Relaxed surfaces of K2MoO4 (Fd-3m)

Miller indices refer to the conventional cell with roughly a = 9.9 Å. A slab's termination, or an adsorbate's site, needn't be the most stable one. Unless it was free, the lattice is the bulk crystal's, which may come from another functional.

A (100) slab (12 K, 6 Mo and 24 O atoms), relaxed in r2SCAN+rVV10+U:
42
Lattice="6.9712 0 0 0 6.9712 0 0 0 30.3481" pbc="T T F"
K 1.743 0.619 7.983
O 3.825 6.306 8.108
O 6.632 6.306 8.108
Mo 5.228 6.664 9.095
O 5.228 1.397 9.673
K 0.099 3.675 10.126
K 3.386 3.675 10.126
O 1.743 1.586 10.421
O 5.228 5.474 10.422
O 1.743 5.707 10.539
Mo 1.743 0.186 11.534
O 0.285 0.212 12.541
O 3.201 0.212 12.541
K 5.228 1.884 12.471
O 0.299 3.585 12.835
O 3.186 3.585 12.835
K 5.228 5.317 12.969
Mo 1.743 3.676 13.862
O 1.743 5.213 14.747
O 1.743 2.344 15.033
K 0 0.331 15.174
K 3.486 0.331 15.174
O 5.228 2.344 15.315
O 5.228 5.213 15.601
Mo 5.228 3.676 16.486
K 1.743 5.317 17.379
O 3.785 3.585 17.513
O 6.672 3.585 17.513
O 3.771 0.212 17.807
O 6.686 0.212 17.807
K 1.743 1.884 17.877
Mo 5.228 0.186 18.814
O 5.228 5.707 19.809
O 5.228 1.586 19.927
O 1.743 5.474 19.927
K 3.585 3.675 20.222
K 6.872 3.675 20.222
O 1.743 1.397 20.675
Mo 1.743 6.664 21.253
O 0.339 6.306 22.24
O 3.146 6.306 22.24
K 5.228 0.619 22.366

A (210) slab (20 K, 10 Mo and 40 O atoms), relaxed in r2SCAN+rVV10+U with the first 30 atoms held:
70
Lattice="9.8587 0 0 -4.9294 11.0224 0 0 0 28.2278" pbc="T T F"
K 4.929 3.307 11.909
K 2.465 8.818 11.909
O 7.602 3.027 12.003
O 5.138 8.911 12.189
Mo 8.626 1.653 12.461
O 0.208 5.418 12.732
O 7.602 0.28 12.918
K 4.929 0 13.012
K -2.465 5.511 13.012
O -2.673 10.743 13.105
O 4.721 5.604 13.291
Mo -3.697 9.369 13.563
O -0.208 2.111 13.834
O -2.673 7.995 14.021
K 2.465 2.204 14.114
K 0 7.716 14.114
O 2.673 7.436 14.207
O 5.138 2.298 14.393
Mo 3.697 6.062 14.665
O 5.138 9.827 14.937
O 2.673 4.688 15.123
K 0 4.409 15.216
K 2.465 9.92 15.216
O 7.186 4.129 15.309
O -0.208 10.013 15.496
Mo 6.162 2.756 15.767
O 4.721 6.52 16.039
O 7.186 1.382 16.225
K 0 1.102 16.318
K -2.465 6.613 16.318
O 4.925 1.032 7.771
K -1.832 5.412 8.735
K -0.752 2.412 8.944
O -0.605 7.776 8.916
O 6.542 3.067 8.994
O 7.442 0.348 9.075
Mo 5.969 1.368 9.098
K 4.724 10.031 9.761
O -2.548 9.627 9.907
O 0.284 4.534 9.959
Mo -1.443 8.308 10.338
O 5.034 1.143 10.615
K 2.444 1.053 10.681
O -2.455 6.889 10.772
O 2.316 6.327 10.959
K 4.866 6.621 10.953
O -0.173 1.202 11.099
Mo 1.259 4.971 11.365
O -0.291 8.736 11.645
O 2.283 3.574 11.778
O 2.483 0.525 16.51
Mo -1.195 10.373 16.931
O 5.171 3.242 17.148
K 5.399 8.711 17.311
O -1.941 8.851 17.514
O 0.131 3.432 17.572
O 1.28 6.971 17.629
O 3.026 9.347 17.744
K 2.646 4.45 17.774
O -0.229 10.976 18.249
O -1.819 5.49 18.485
Mo 2.465 7.872 18.596
K 7.029 0.575 18.897
O 3.862 6.82 18.942
Mo -0.769 4.115 18.964
K 5.673 4.736 19.228
K -0.707 7.616 19.581
O 7.999 2.925 19.674
O 0.393 4.735 20.096
O 1.683 8.416 20.059

A (210) slab (32 K, 16 Mo and 64 O atoms), relaxed in r2SCAN+rVV10+U with the first 30 atoms held:
112
Lattice="9.8587 0 0 -4.9294 11.0224 0 0 0 34.8412" pbc="T T F"
K 0 4.409 15.216
K 2.465 9.92 15.216
O 7.186 4.129 15.309
O -0.208 10.013 15.496
Mo 6.162 2.756 15.767
O 4.721 6.52 16.039
O 7.186 1.382 16.225
K 0 1.102 16.318
K -2.465 6.613 16.318
O 2.673 0.823 16.412
O 0.208 6.707 16.598
Mo -1.232 10.471 16.869
O 5.138 3.214 17.141
O -2.256 9.097 17.327
K 2.465 3.307 17.421
K 4.929 8.818 17.421
O 2.256 8.538 17.514
O -0.208 3.4 17.7
Mo 1.232 7.165 17.972
O -0.208 10.929 18.243
O 2.256 5.791 18.43
K 7.394 0 18.523
K 4.929 5.511 18.523
O -2.256 5.232 18.616
O 0.208 0.093 18.802
Mo -1.232 3.858 19.074
O 0.208 7.622 19.346
O 7.602 2.484 19.532
K 4.929 2.204 19.625
K -2.465 7.716 19.625
O 4.026 0.356 8.241
O -2.278 7.43 8.292
K 7.229 4.898 8.485
O 5.902 2.625 8.781
K 0.073 8.606 8.836
K 8.564 2.131 9.189
Mo 5.229 1.053 9.294
O 5.433 8.971 9.42
O 1.647 10.925 9.42
O -0.287 4.529 9.828
Mo -3.1 7.869 9.79
K 2.039 0.142 10.487
O 6.191 6.295 10.462
O 1.296 6.889 10.493
O -1.856 8.682 10.747
O 4.438 1.26 10.871
K 3.379 9.76 10.885
Mo 0.777 5.278 11.043
O -0.279 1.074 11.211
O 2.248 4.33 11.311
K 3.787 6.775 11.397
K 5.029 3.666 11.533
O 7.585 2.954 11.906
O 5.293 8.762 12.298
Mo 8.584 1.658 12.562
O -0.048 5.468 12.602
K 7.23 5.572 12.884
O 7.559 0.279 12.997
K 4.898 0.066 13.118
O -2.673 10.766 13.141
O 4.676 5.43 13.382
K 2.51 2.379 13.727
Mo -3.593 9.338 13.651
O -0.22 2.18 13.884
O 2.722 7.361 14.071
K 0.113 7.711 14.086
O -2.5 8.017 14.118
O 5.148 2.333 14.374
Mo 3.67 6.005 14.712
O 5.184 9.786 14.984
O 2.594 4.677 15.182
O 2.311 1.897 19.702
O 4.703 7.85 19.895
Mo 1.231 0.571 20.164
O -0.202 4.262 20.463
O 2.521 9.648 20.72
K -0.105 9.919 20.703
O -2.76 10.2 20.766
K 2.444 4.223 21.123
O 5.065 4.461 21.186
Mo 3.592 8.319 21.202
O 0.19 1.126 21.473
K 0.047 6.51 21.681
O 2.624 6.923 21.711
O -2.563 6.189 21.799
O 4.929 1.174 21.996
K 7.5 1.042 22.053
Mo 6.175 4.982 22.467
O 4.519 8.858 22.599
K -2.839 8.433 22.951
K -0.117 3.198 23.133
O 7.11 3.616 23.087
O 2.528 2.27 23.263
Mo 3.951 1.23 23.477
K -4.086 11.018 23.695
O 5.308 5.759 23.809
O -1.556 10.603 23.809
O 0.333 5.607 24.085
O 1.835 9.524 24.317
K 2.825 6.982 24.362
O 8.494 0.848 24.559
O 4.9 1.706 24.87
O -1.595 7.636 25.039
Mo 3.004 10.353 25.35
Mo -0.512 6.291 25.505
K 7.06 2.781 25.741
O 4.38 9.258 25.655
K -0.223 9.79 26.003
K 5.941 7.026 26.064
O -1.545 5.1 26.304
O 0.712 6.986 26.536
O 2.154 10.814 26.803

A (111) slab (16 K, 8 Mo and 32 O atoms), relaxed in r2SCAN+rVV10+U with the first 22 atoms held:
56
Lattice="6.9712 0 0 0 12.0744 0 0 0 26.9439" pbc="T T F"
O 1.743 5.031 11.688
O 5.228 11.068 11.688
O 3.78 2.183 11.929
O 6.677 2.183 11.929
O 5.228 4.691 11.929
O 0.295 8.22 11.929
O 3.191 8.22 11.929
O 1.743 10.728 11.929
K 0 0 13.472
K 3.486 0 13.472
K 1.743 3.019 13.472
K 0 6.037 13.472
K 3.486 6.037 13.472
K 5.228 9.056 13.472
O 5.228 1.346 15.015
O 3.78 3.855 15.015
O 6.677 3.855 15.015
O 1.743 7.384 15.015
O 0.295 9.892 15.015
O 3.191 9.892 15.015
O 1.743 1.006 15.256
O 5.228 7.043 15.256
K 5.477 4.909 8.094
K 3.113 8.17 8.057
K 3.773 1.599 8.288
O 6.017 12.013 9.027
O 0.521 5.823 9.189
O 1.954 3.347 9.289
O 3.366 5.84 9.292
O 5.042 9.301 9.278
O 3.334 11.57 9.509
O 5.287 3.021 9.593
O 1.579 9.078 9.607
Mo 1.906 4.998 9.915
Mo 4.933 10.952 9.925
K 1.174 0.768 10.273
K 5.425 7.107 10.564
Mo 1.729 9.064 11.35
Mo 5.23 3.014 11.37
Mo 5.215 3.01 15.594
Mo 1.744 9.06 15.574
K 1.939 4.968 16.38
K 4.659 11.307 16.671
Mo 1.448 1.123 17.019
Mo 5.392 7.077 17.029
O 5.064 2.996 17.336
O 6.82 0.504 17.435
O 1.801 9.054 17.351
O 1.556 2.773 17.666
O 6.852 6.234 17.652
O 5.44 8.727 17.655
O 4.006 6.252 17.755
O 2.531 0.062 17.917
K 0.288 10.475 18.655
K 1.992 7.166 18.85
K 6.598 3.905 18.887
